Relaxed structures from a DFT study of a Si vacancy near the interface of SiO2 on Si(001) (model 3)

They can include metastable forms and reference structures, such as a clean host or a free molecule. Learned potentials proposed many of the starting structures, and made any amorphous part.

A periodic cell (H6O69Si132, charge +2), relaxed in HSE06:
207
Lattice="10.8886 0 0 0 10.8886 0 0.5359 0.1607 30.0152" pbc="T T T"
O 2.814 8.167 0.158
O 8.288 2.758 0.288
Si 1.931 6.882 0.474
Si 4.422 4.096 0.624
Si 8.75 9.22 0.614
Si 1.25 1.161 0.725
Si 3.939 9.321 0.671
Si 7.226 1.596 0.76
Si 7.381 7.28 0.753
Si 9.448 3.786 0.851
Si 2.89 5.347 1.982
Si 8.46 5.591 2.026
Si 5.574 8.196 1.965
Si 2.699 10.765 2.047
Si 8.292 0.013 2.149
Si 0.071 2.596 2.15
Si 5.655 2.752 2.089
Si 4.166 1.326 3.328
Si 4.259 6.762 3.327
Si 1.456 4.058 3.363
Si 7.03 4.171 3.393
Si 9.88 7.006 3.359
Si 1.328 9.303 3.396
Si 6.851 9.554 3.424
Si 9.688 1.274 3.545
Si 2.855 2.711 4.706
Si 5.597 5.434 4.743
Si 0.171 5.493 4.725
Si 2.845 8.086 4.7
Si 8.317 8.191 4.699
Si 5.518 0.033 4.761
Si 8.304 2.728 4.763
Si 0.132 10.75 4.812
Si 1.502 1.329 6.074
Si 6.912 1.381 6.105
Si 4.218 4.07 6.083
Si 9.68 4.099 6.08
Si 1.533 6.768 6.132
Si 6.96 6.811 6.077
Si 4.169 9.516 6.07
Si 9.611 9.492 6.166
Si 0.135 2.703 7.429
Si 8.306 5.436 7.437
Si 5.567 8.171 7.424
Si 2.833 10.867 7.449
Si 5.566 2.73 7.459
Si 2.878 5.415 7.48
Si 11.018 8.127 7.457
Si 8.268 10.902 7.474
Si 4.196 1.36 8.786
Si 9.645 1.371 8.821
Si 1.504 4.042 8.806
Si 6.943 4.086 8.81
Si 4.231 6.807 8.821
Si 9.666 6.771 8.808
Si 1.467 9.512 8.809
Si 6.894 9.54 8.811
Si 8.277 8.14 10.116
Si 2.865 2.705 10.172
Si 8.284 2.728 10.191
Si 5.597 5.446 10.172
Si 11.023 5.401 10.152
Si 2.84 8.172 10.169
Si 5.533 10.916 10.157
Si 11.008 10.877 10.167
Si 1.506 1.341 11.516
Si 6.866 1.392 11.537
Si 4.237 4.08 11.525
Si 9.667 4.08 11.544
Si 1.498 6.757 11.506
Si 6.953 6.807 11.531
Si 9.61 9.496 11.477
Si 4.177 9.577 11.522
Si 10.948 8.083 12.807
Si 5.567 8.213 12.807
Si 8.2 10.833 12.796
Si 11.048 2.7 12.851
Si 2.902 5.442 12.88
Si 8.312 5.448 12.911
Si 2.837 10.913 12.943
Si 5.551 2.768 12.973
Si 9.583 1.307 14.049
Si 1.417 9.428 14.117
Si 1.55 4.051 14.209
Si 4.268 6.884 14.195
Si 6.871 9.518 14.243
Si 6.952 4.159 14.33
Si 9.646 6.793 14.312
Si 4.189 1.406 14.368
Si 10.862 10.746 15.371
Si 8.363 2.673 15.503
Si 2.803 8.169 15.506
Si 11.091 5.393 15.558
Si 5.752 5.759 15.64
Si 8.236 8.183 15.626
Si 3.025 2.968 15.742
Si 5.568 10.898 15.659
O 1.031 0.877 16.09
Si 10.092 3.653 16.744
Si 7.251 1.155 16.906
Si 4.198 4.625 16.852
Si 1.772 6.559 16.874
Si 3.989 9.631 16.872
Si 9.377 9.751 16.884
Si 0.794 2.012 17.222
O 2.312 2.601 17.221
Si 6.891 7.13 17.254
O 2.994 5.604 17.396
O 8.327 10.906 17.401
H 3.072 10.57 17.572
O 5.003 4.009 18.118
H 9.672 4.054 18.097
O 6.738 2.009 18.194
O 1.043 7.201 18.174
O 9.971 8.985 18.2
Si 5.356 8.546 18.384
O 11.15 1.25 18.541
Si 6.292 3.407 18.871
O 7.534 4.458 18.9
O 9.536 6.443 18.947
Si 10.596 7.678 18.935
Si 7.966 6.018 19.128
O 5.956 9.832 19.229
O 4.755 7.526 19.527
Si 10.886 1.255 20.131
O 5.814 3.121 20.369
O 11.028 8.14 20.421
O 9.303 1.195 20.516
O 0.639 2.617 20.678
O 7.695 6.318 20.715
Si 5.626 10.41 20.713
O 0.672 10.788 20.721
O 4.639 0.795 20.753
O 3.229 2.969 21.016
Si 4.547 7.679 21.132
Si 4.689 2.343 21.219
O 1.565 4.972 21.419
Si 10.912 9.45 21.36
O 7.014 10.894 21.359
O 3.025 7.267 21.479
O 4.897 9.212 21.532
Si 8.57 0.248 21.617
Si 1.756 3.352 21.567
O 9.332 9.712 21.618
O 5.509 6.709 21.987
Si 6.996 6.118 22.164
Si 2.306 6.09 22.315
O 6.95 4.566 22.641
O 5.186 2.524 22.754
O 0.758 9.186 22.767
O 8.717 0.928 23.073
O 1.498 2.828 23.072
O 3.447 5.27 23.122
O 1.328 6.724 23.431
O 7.722 6.951 23.357
Si 6.172 3.5 23.584
H 1.968 3.238 23.8
Si 0.647 8.093 23.938
O 10.01 7.782 24.29
O 7.18 2.568 24.437
Si 8.058 1.216 24.5
Si 3.902 5.127 24.644
O 5.303 4.343 24.668
Si 8.572 7.236 24.694
O 7.152 10.827 24.97
O 2.721 4.237 25.33
O 4.041 6.569 25.348
O 1.344 8.662 25.271
O 9.281 1.467 25.539
O 8.738 5.847 25.54
O 7.909 8.367 25.665
O 5.397 8.842 25.767
Si 6.85 9.561 25.93
H 2.793 10.635 25.944
O 0.72 2.734 26.207
Si 4.502 7.663 26.434
Si 2.106 9.442 26.446
Si 10.116 2.26 26.648
Si 2.008 3.607 26.619
O 9.329 3.634 27.029
Si 8.943 5.211 27
O 3.196 8.389 27.076
O 3.076 2.65 27.363
O 5.279 4.146 27.446
O 6.886 10.168 27.455
O 1.629 4.839 27.609
O 5.33 6.837 27.58
O 1.043 9.921 27.594
O 5.328 1.45 27.789
O 7.57 5.396 27.829
O 10.141 6.042 27.767
O 10.316 1.192 27.877
Si 4.529 2.83 28.023
Si 5.991 5.454 28.096
Si 6.129 0.238 28.503
Si 0.542 5.512 28.573
Si 10.964 10.764 28.557
O 9.813 9.718 29.143
H 7.673 7.215 29.332
O 1.334 6.713 29.404
O 5.095 10.223 29.377
O 7.219 0.929 29.484
O 4.354 3.14 29.614
O 10.935 4.416 29.633
H 2.436 2.134 29.716
O 5.755 5.358 29.718
O 0.801 0.277 29.944

A periodic cell (H6O69Si132, charge +1, net moment 1 μB), relaxed in HSE06:
207
Lattice="10.8886 0 0 0 10.8886 0 0.5359 0.1607 30.0152" pbc="T T T"
O 2.85 8.196 0.172
O 8.338 2.714 0.288
Si 8.768 9.212 0.603
Si 3.978 9.327 0.629
Si 1.292 1.185 0.703
Si 4.381 4.181 0.662
Si 7.226 1.608 0.769
Si 7.394 7.268 0.766
Si 9.467 3.761 0.88
Si 1.701 7.264 0.873
Si 2.829 5.438 1.967
Si 8.354 5.487 2.016
Si 5.581 8.179 1.965
Si 2.808 10.822 1.986
Si 5.634 2.764 2.072
Si 8.285 10.882 2.141
Si 0.109 2.584 2.158
Si 1.453 9.17 3.045
Si 4.209 1.321 3.317
Si 4.298 6.705 3.329
Si 1.509 4.045 3.36
Si 7.008 4.09 3.412
Si 9.685 6.757 3.434
Si 6.865 9.517 3.422
Si 9.731 1.214 3.513
Si 2.87 8.08 4.613
Si 0.201 10.584 4.624
Si 2.866 2.664 4.7
Si 0.175 5.399 4.744
Si 8.28 8.127 4.721
Si 8.342 2.66 4.75
Si 5.607 5.381 4.756
Si 5.538 10.891 4.751
Si 1.5 1.209 5.983
Si 4.179 9.467 6.036
Si 6.939 1.335 6.095
Si 4.222 4.02 6.083
Si 9.699 4.018 6.094
Si 1.55 6.757 6.067
Si 6.946 6.754 6.104
Si 9.668 9.436 6.089
Si 0.162 2.599 7.395
Si 5.589 2.688 7.449
Si 2.879 5.391 7.443
Si 8.326 5.381 7.433
Si 0.154 8.086 7.426
Si 5.558 8.131 7.421
Si 2.85 10.823 7.415
Si 8.316 10.844 7.427
Si 4.211 1.315 8.761
Si 9.665 1.308 8.808
Si 1.516 3.988 8.761
Si 6.959 4.043 8.806
Si 9.691 6.73 8.785
Si 4.227 6.766 8.814
Si 1.487 9.472 8.786
Si 6.927 9.494 8.778
Si 2.888 2.672 10.146
Si 11.046 5.352 10.125
Si 8.301 8.101 10.097
Si 5.562 10.877 10.129
Si 8.306 2.681 10.176
Si 5.609 5.41 10.16
Si 2.85 8.135 10.161
Si 11.03 10.829 10.157
Si 1.527 1.309 11.496
Si 6.885 1.352 11.524
Si 4.253 4.045 11.513
Si 9.685 4.045 11.526
Si 1.509 6.717 11.494
Si 6.971 6.775 11.515
Si 4.2 9.543 11.502
Si 9.632 9.452 11.469
Si 11.07 2.67 12.836
Si 10.969 8.048 12.805
Si 5.587 8.184 12.798
Si 8.223 10.798 12.786
Si 2.923 5.413 12.869
Si 8.332 5.417 12.897
Si 2.862 10.884 12.926
Si 5.572 2.737 12.961
Si 9.604 1.28 14.038
Si 1.439 9.402 14.11
Si 1.569 4.026 14.199
Si 4.286 6.859 14.191
Si 6.888 9.492 14.238
Si 6.969 4.135 14.32
Si 9.662 6.766 14.307
Si 4.208 1.379 14.357
Si 10.882 10.723 15.363
Si 8.382 2.649 15.49
Si 2.826 8.148 15.51
Si 11.113 5.373 15.551
Si 5.772 5.739 15.643
Si 8.25 8.156 15.626
Si 3.049 2.95 15.729
Si 5.59 10.88 15.657
O 1.043 0.845 16.109
Si 10.107 3.636 16.729
Si 4.218 4.604 16.848
Si 7.272 1.141 16.904
Si 1.79 6.538 16.877
Si 4.014 9.613 16.876
Si 9.392 9.73 16.869
Si 0.815 2.004 17.216
O 2.333 2.585 17.209
Si 6.907 7.117 17.265
O 3.012 5.58 17.399
O 8.349 10.889 17.397
H 3.094 10.554 17.57
O 5.022 3.987 18.119
H 9.68 4.037 18.081
O 6.769 1.999 18.198
O 1.058 7.175 18.183
O 9.992 8.969 18.187
Si 5.385 8.547 18.399
O 11.184 1.28 18.56
Si 6.313 3.396 18.876
O 7.552 4.451 18.916
Si 10.613 7.669 18.937
O 9.551 6.436 18.97
Si 7.98 6.012 19.152
O 5.99 9.833 19.246
O 4.788 7.533 19.553
Si 10.918 1.273 20.146
O 5.836 3.119 20.378
O 11.035 8.155 20.42
O 9.332 1.213 20.52
O 0.672 2.62 20.727
O 7.716 6.304 20.745
Si 5.663 10.421 20.728
O 0.699 10.797 20.718
O 4.667 0.8 20.764
O 3.255 2.971 21.048
Si 4.717 2.346 21.24
Si 4.58 7.695 21.156
O 1.598 4.983 21.444
Si 10.935 9.464 21.363
O 7.048 10.914 21.378
O 3.057 7.279 21.499
Si 8.603 0.284 21.639
Si 1.788 3.364 21.609
O 4.93 9.228 21.552
O 9.363 9.745 21.649
O 5.543 6.737 22.021
Si 7.021 6.125 22.202
Si 2.334 6.106 22.34
O 6.939 4.577 22.677
O 5.215 2.519 22.773
O 0.801 9.199 22.758
O 8.764 1.001 23.075
O 1.537 2.857 23.122
O 3.467 5.288 23.156
O 1.347 6.744 23.443
O 7.76 6.936 23.403
Si 6.168 3.51 23.624
H 1.935 3.321 23.86
Si 0.676 8.121 23.942
O 10.033 7.824 24.277
Si 8.127 1.282 24.52
O 7.199 2.601 24.469
O 5.275 4.328 24.706
Si 3.92 5.194 24.687
Si 8.617 7.26 24.732
O 7.251 10.864 24.961
O 4.147 6.659 25.312
O 1.37 8.7 25.266
O 2.693 4.433 25.432
O 9.352 1.587 25.542
O 8.824 5.905 25.616
O 7.949 8.404 25.68
O 5.448 8.922 25.788
Si 6.91 9.618 25.936
H 2.793 10.69 25.938
O 0.724 2.937 26.323
Si 4.553 7.733 26.444
Si 2.126 9.487 26.445
Si 10.141 2.361 26.711
Si 2.016 3.806 26.749
O 9.305 3.695 27.123
Si 8.989 5.289 27.099
O 3.229 8.444 27.055
O 3.09 2.789 27.396
O 6.956 10.264 27.435
O 5.337 4.194 27.483
O 5.358 6.893 27.588
O 1.047 9.955 27.58
O 5.3 1.489 27.809
O 1.693 5.029 27.78
O 10.353 1.236 27.884
O 7.592 5.493 27.878
O 10.172 6.117 27.884
Si 4.548 2.898 28.06
Si 6.011 5.519 28.143
Si 6.142 0.28 28.492
Si 10.982 10.794 28.563
Si 0.577 5.674 28.765
O 9.819 9.753 29.135
H 7.698 7.239 29.339
O 5.155 10.182 29.314
O 7.216 0.976 29.477
O 4.363 3.199 29.644
H 2.408 2.175 29.665
O 10.959 4.463 29.699
O 1.198 6.881 29.702
O 5.76 5.418 29.756
O 0.838 0.281 29.943

A periodic cell (H6O69Si132), relaxed in HSE06:
207
Lattice="10.8886 0 0 0 10.8886 0 0.5359 0.1607 30.0152" pbc="T T T"
O 8.4 2.604 0.228
H 2.166 2.811 0.448
Si 3.656 9.448 0.552
Si 6.545 6.579 0.716
Si 7.474 1.361 0.8
Si 1.436 1.585 0.8
Si 9.379 3.796 0.838
Si 4.505 4.079 0.867
Si 2.753 5.42 1.75
Si 5.233 8.129 1.887
Si 8.14 5.415 2.022
Si 10.486 8.758 2.001
Si 2.762 0.119 2.052
Si 5.847 2.612 2.126
Si 8.612 10.567 2.104
Si 10.847 2.652 2.215
Si 9.571 6.896 3.232
Si 6.82 9.45 3.228
Si 1.518 4.079 3.286
Si 4.033 6.684 3.302
Si 4.228 1.394 3.373
Si 1.355 9.616 3.37
Si 6.936 4.093 3.543
Si 9.574 1.264 3.562
Si 0.101 5.475 4.585
Si 2.731 8.137 4.635
Si 2.813 2.735 4.719
Si 5.47 5.476 4.747
Si 8.165 8.127 4.675
Si 5.544 10.846 4.673
Si 8.265 2.702 4.852
Si 0.111 10.893 4.877
Si 1.401 6.805 6.04
Si 4.138 9.489 6.007
Si 6.856 1.322 6.106
Si 1.492 1.382 6.138
Si 4.146 4.09 6.097
Si 9.68 4.113 6.059
Si 6.868 6.791 6.103
Si 9.55 9.489 6.075
Si 5.507 2.713 7.435
Si 8.269 5.426 7.416
Si 2.776 5.459 7.428
Si 10.932 8.139 7.416
Si 5.498 8.173 7.424
Si 2.828 10.857 7.428
Si 11.002 2.747 7.457
Si 8.233 10.871 7.456
Si 4.158 1.355 8.784
Si 9.61 1.365 8.795
Si 1.461 4.088 8.818
Si 6.904 4.065 8.778
Si 4.151 6.812 8.799
Si 9.61 6.778 8.793
Si 1.426 9.505 8.764
Si 6.852 9.53 8.805
Si 5.546 5.437 10.129
Si 8.23 8.14 10.112
Si 10.977 10.873 10.136
Si 2.828 2.718 10.156
Si 8.245 2.718 10.171
Si 10.976 5.429 10.155
Si 2.782 8.175 10.156
Si 5.505 10.921 10.153
Si 1.469 1.342 11.491
Si 6.841 1.388 11.534
Si 4.208 4.078 11.511
Si 9.625 4.08 11.524
Si 1.454 6.771 11.51
Si 6.904 6.795 11.506
Si 9.582 9.493 11.46
Si 4.136 9.577 11.501
Si 11.011 2.699 12.829
Si 10.914 8.094 12.812
Si 5.529 8.21 12.785
Si 8.183 10.833 12.791
Si 2.872 5.445 12.862
Si 8.27 5.443 12.893
Si 2.803 10.918 12.923
Si 5.525 2.769 12.963
Si 9.565 1.306 14.051
Si 1.387 9.438 14.114
Si 1.52 4.046 14.183
Si 4.24 6.883 14.181
Si 6.841 9.512 14.224
Si 4.162 1.4 14.348
Si 6.926 4.154 14.324
Si 9.612 6.786 14.297
Si 10.839 10.747 15.379
Si 8.338 2.669 15.503
Si 11.062 5.382 15.54
Si 2.779 8.171 15.492
Si 5.727 5.758 15.63
Si 8.204 8.176 15.615
Si 5.543 10.895 15.646
Si 3.007 2.974 15.707
O 1.006 0.844 16.149
Si 10.074 3.643 16.741
Si 4.175 4.622 16.827
Si 1.75 6.55 16.842
Si 7.225 1.149 16.899
Si 3.971 9.622 16.865
Si 9.344 9.741 16.869
Si 0.796 2.022 17.235
O 2.308 2.614 17.197
Si 6.868 7.122 17.244
O 2.968 5.597 17.382
O 8.302 10.901 17.403
H 3.064 10.554 17.587
O 4.968 3.995 18.103
H 9.662 4.045 18.097
O 1.022 7.193 18.146
O 6.706 1.995 18.197
O 9.943 8.977 18.192
Si 5.34 8.532 18.369
O 0.339 1.32 18.612
Si 6.258 3.401 18.857
O 7.504 4.448 18.886
O 9.518 6.424 18.919
Si 10.575 7.662 18.906
Si 7.947 6.007 19.116
O 5.955 9.807 19.228
O 4.737 7.514 19.519
Si 10.921 1.232 20.183
O 5.786 3.135 20.364
O 11.02 8.1 20.396
O 9.321 1.143 20.486
O 7.717 6.288 20.716
Si 5.638 10.382 20.713
O 0.686 10.735 20.73
O 4.669 0.779 20.762
O 0.649 2.547 20.861
O 3.242 2.912 21.134
Si 4.554 7.653 21.125
Si 4.725 2.319 21.257
Si 10.917 9.393 21.355
O 7.033 10.847 21.358
O 3.052 7.194 21.496
O 4.887 9.192 21.527
Si 8.591 0.209 21.599
O 1.592 4.91 21.573
O 9.34 9.666 21.615
Si 1.783 3.291 21.723
O 5.536 6.699 21.967
Si 7.022 6.121 22.173
Si 2.391 6.04 22.409
O 6.97 4.579 22.68
O 5.298 2.471 22.765
O 0.769 9.104 22.75
O 8.781 0.923 23.024
O 1.568 2.778 23.237
O 3.552 5.229 23.193
O 7.733 6.997 23.343
O 1.484 6.721 23.548
Si 6.248 3.465 23.617
H 1.95 3.254 23.976
Si 0.695 8.059 23.972
O 10.081 7.619 24.258
O 7.307 2.563 24.433
Si 8.225 1.236 24.491
O 5.35 4.223 24.733
Si 4.012 5.115 24.725
Si 8.61 7.191 24.689
O 7.369 10.84 25.017
H 3.295 10.302 25.075
O 4.301 6.568 25.345
O 1.308 8.741 25.29
O 9.517 1.538 25.411
O 2.786 4.386 25.489
O 8.639 5.756 25.465
O 8.087 8.371 25.69
O 5.608 8.83 25.692
Si 2.457 9.595 26.047
Si 7.027 9.572 25.962
O 0.828 2.911 26.338
Si 4.686 7.71 26.41
Si 10.244 2.282 26.639
Si 2.112 3.765 26.817
Si 8.987 5.16 26.929
O 3.361 8.504 26.885
O 9.301 3.568 26.999
O 1.801 10.705 27.022
O 3.219 2.798 27.49
O 5.399 4.274 27.533
O 10.241 6.005 27.493
O 6.939 10.163 27.476
O 5.459 6.939 27.642
O 10.472 1.108 27.751
O 5.481 1.522 27.784
O 1.731 4.953 27.843
O 7.699 5.456 27.867
Si 4.703 2.905 28.094
Si 6.135 5.56 28.152
Si 0.83 0.182 28.266
Si 6.165 0.236 28.532
Si 11.393 5.706 28.595
O 11.327 9.641 28.93
O 0.989 7.086 29.254
O 5.024 10.267 29.302
O 1.579 1.048 29.388
O 7.258 0.816 29.557
H 7.743 7.369 29.561
O 4.694 3.198 29.671
O 10.757 4.67 29.653
O 6.041 5.522 29.865
Si 1.202 8.561 29.912
O 2.822 8.873 29.991

A periodic cell (H6O69Si132, charge -1, net moment 1 μB), relaxed in HSE06:
207
Lattice="10.8886 0 0 0 10.8886 0 0.5359 0.1607 30.0152" pbc="T T T"
O 8.4 2.619 0.246
H 2.096 2.861 0.453
Si 3.664 9.455 0.568
Si 4.481 4.056 0.717
Si 7.448 1.38 0.795
Si 1.428 1.604 0.818
Si 9.392 3.802 0.852
Si 7.118 7.193 0.936
Si 2.756 5.363 1.748
Si 5.277 8.196 1.911
Si 8.222 5.471 2.032
Si 10.482 8.748 2.012
Si 2.772 0.142 2.057
Si 5.807 2.648 2.082
Si 8.594 10.566 2.094
Si 10.84 2.653 2.245
Si 4.06 6.675 3.248
Si 1.522 4.081 3.309
Si 9.64 6.882 3.282
Si 6.807 9.502 3.271
Si 4.249 1.412 3.38
Si 1.366 9.622 3.362
Si 6.939 4.126 3.484
Si 9.554 1.263 3.564
Si 0.149 5.484 4.638
Si 2.768 8.142 4.606
Si 2.824 2.738 4.727
Si 5.486 5.49 4.724
Si 8.181 8.138 4.665
Si 5.561 10.897 4.718
Si 8.258 2.737 4.828
Si 0.114 10.9 4.869
Si 4.152 9.502 6.005
Si 1.498 1.384 6.139
Si 6.873 1.372 6.128
Si 4.165 4.107 6.088
Si 9.686 4.122 6.062
Si 1.454 6.827 6.054
Si 6.881 6.802 6.093
Si 9.561 9.496 6.074
Si 8.278 5.439 7.417
Si 2.81 5.474 7.437
Si 5.513 8.184 7.42
Si 10.953 8.152 7.414
Si 2.834 10.859 7.429
Si 5.518 2.745 7.451
Si 11.008 2.752 7.457
Si 8.249 10.89 7.454
Si 4.167 1.366 8.78
Si 9.624 1.373 8.803
Si 1.474 4.099 8.811
Si 6.917 4.087 8.791
Si 4.176 6.825 8.809
Si 9.626 6.789 8.788
Si 1.437 9.515 8.773
Si 6.867 9.544 8.798
Si 5.563 5.454 10.145
Si 8.245 8.152 10.107
Si 5.515 10.932 10.149
Si 10.989 10.882 10.145
Si 2.837 2.727 10.154
Si 8.256 2.728 10.174
Si 10.989 5.437 10.152
Si 2.795 8.183 10.16
Si 1.481 1.353 11.495
Si 6.851 1.395 11.536
Si 4.218 4.087 11.513
Si 9.638 4.089 11.525
Si 1.466 6.777 11.512
Si 6.922 6.811 11.513
Si 9.593 9.5 11.464
Si 4.148 9.588 11.502
Si 11.021 2.708 12.832
Si 10.924 8.099 12.814
Si 5.539 8.222 12.788
Si 8.192 10.84 12.794
Si 2.881 5.449 12.867
Si 8.284 5.452 12.896
Si 2.814 10.926 12.926
Si 5.533 2.775 12.965
Si 9.575 1.314 14.053
Si 1.397 9.445 14.114
Si 1.528 4.052 14.19
Si 4.249 6.892 14.181
Si 6.85 9.52 14.228
Si 6.936 4.161 14.322
Si 9.624 6.792 14.302
Si 4.17 1.407 14.354
Si 10.846 10.751 15.38
Si 8.346 2.675 15.505
Si 11.07 5.386 15.548
Si 2.786 8.176 15.495
Si 5.733 5.762 15.629
Si 8.211 8.179 15.619
Si 5.551 10.9 15.65
Si 3.01 2.976 15.716
O 1.012 0.843 16.161
Si 10.08 3.646 16.746
Si 4.181 4.628 16.826
Si 1.757 6.556 16.847
Si 7.233 1.152 16.899
Si 3.981 9.624 16.868
Si 9.351 9.743 16.869
Si 0.797 2.021 17.245
O 2.309 2.615 17.209
Si 6.875 7.121 17.246
O 2.977 5.604 17.387
O 8.311 10.905 17.406
H 3.076 10.554 17.598
O 4.977 4 18.101
H 9.667 4.045 18.104
O 6.714 1.997 18.198
O 1.028 7.195 18.154
O 9.949 8.979 18.194
Si 5.349 8.53 18.37
O 11.218 1.314 18.618
Si 6.261 3.401 18.857
O 7.507 4.448 18.895
O 9.521 6.427 18.922
Si 10.579 7.664 18.909
Si 7.95 6.008 19.122
O 5.961 9.804 19.232
O 4.746 7.51 19.518
Si 10.907 1.232 20.19
O 5.777 3.127 20.357
O 11.019 8.102 20.4
O 9.309 1.146 20.498
O 4.653 0.774 20.749
O 7.72 6.288 20.721
Si 5.63 10.381 20.713
O 0.67 10.736 20.743
O 0.635 2.552 20.855
O 3.227 2.91 21.108
Si 4.556 7.647 21.125
Si 4.708 2.315 21.245
Si 10.9 9.391 21.364
O 7.018 10.86 21.363
O 1.577 4.917 21.545
O 3.051 7.192 21.482
O 4.884 9.187 21.525
Si 8.578 0.207 21.61
O 9.318 9.659 21.598
Si 1.774 3.3 21.709
O 5.536 6.691 21.966
Si 7.021 6.106 22.179
Si 2.38 6.038 22.393
O 6.967 4.555 22.656
O 5.275 2.463 22.752
O 0.735 9.103 22.765
O 8.773 0.899 23.041
O 1.566 2.787 23.222
O 3.532 5.207 23.163
O 7.729 6.967 23.355
O 1.478 6.724 23.53
Si 6.233 3.454 23.605
H 1.947 3.257 23.967
Si 0.678 8.047 23.983
O 10.073 7.578 24.265
O 7.28 2.539 24.418
Si 8.193 1.209 24.507
O 5.337 4.235 24.697
Si 3.985 5.104 24.704
Si 8.601 7.16 24.712
O 7.331 10.812 25.013
H 3.277 10.283 25.081
O 4.24 6.572 25.294
O 1.29 8.732 25.296
O 9.472 1.511 25.438
O 2.76 4.356 25.448
O 8.621 5.733 25.492
O 8.085 8.359 25.686
O 5.596 8.791 25.7
Si 7.007 9.543 25.973
Si 2.445 9.578 26.062
O 0.781 2.907 26.297
Si 4.661 7.665 26.407
Si 10.214 2.269 26.653
Si 2.078 3.741 26.784
O 3.345 8.48 26.884
O 9.268 3.544 27.022
Si 8.928 5.136 26.974
O 1.796 10.691 27.035
O 3.158 2.74 27.437
O 5.349 4.174 27.445
O 10.183 5.984 27.541
O 6.944 10.133 27.483
O 5.407 6.85 27.597
O 5.437 1.448 27.707
O 10.476 1.099 27.76
O 1.7 4.949 27.789
O 7.624 5.409 27.874
Si 4.653 2.829 28.046
Si 6.042 5.458 28.168
Si 0.833 0.173 28.288
Si 6.155 0.224 28.52
Si 11.383 5.69 28.594
O 11.337 9.629 28.947
O 0.996 7.075 29.237
O 5.027 10.255 29.307
O 1.572 1.044 29.41
O 7.243 0.857 29.522
H 7.894 7.5 29.492
O 4.612 3.035 29.634
O 10.802 4.632 29.659
O 5.813 5.333 29.764
Si 1.211 8.54 29.927
O 2.83 8.865 30.01
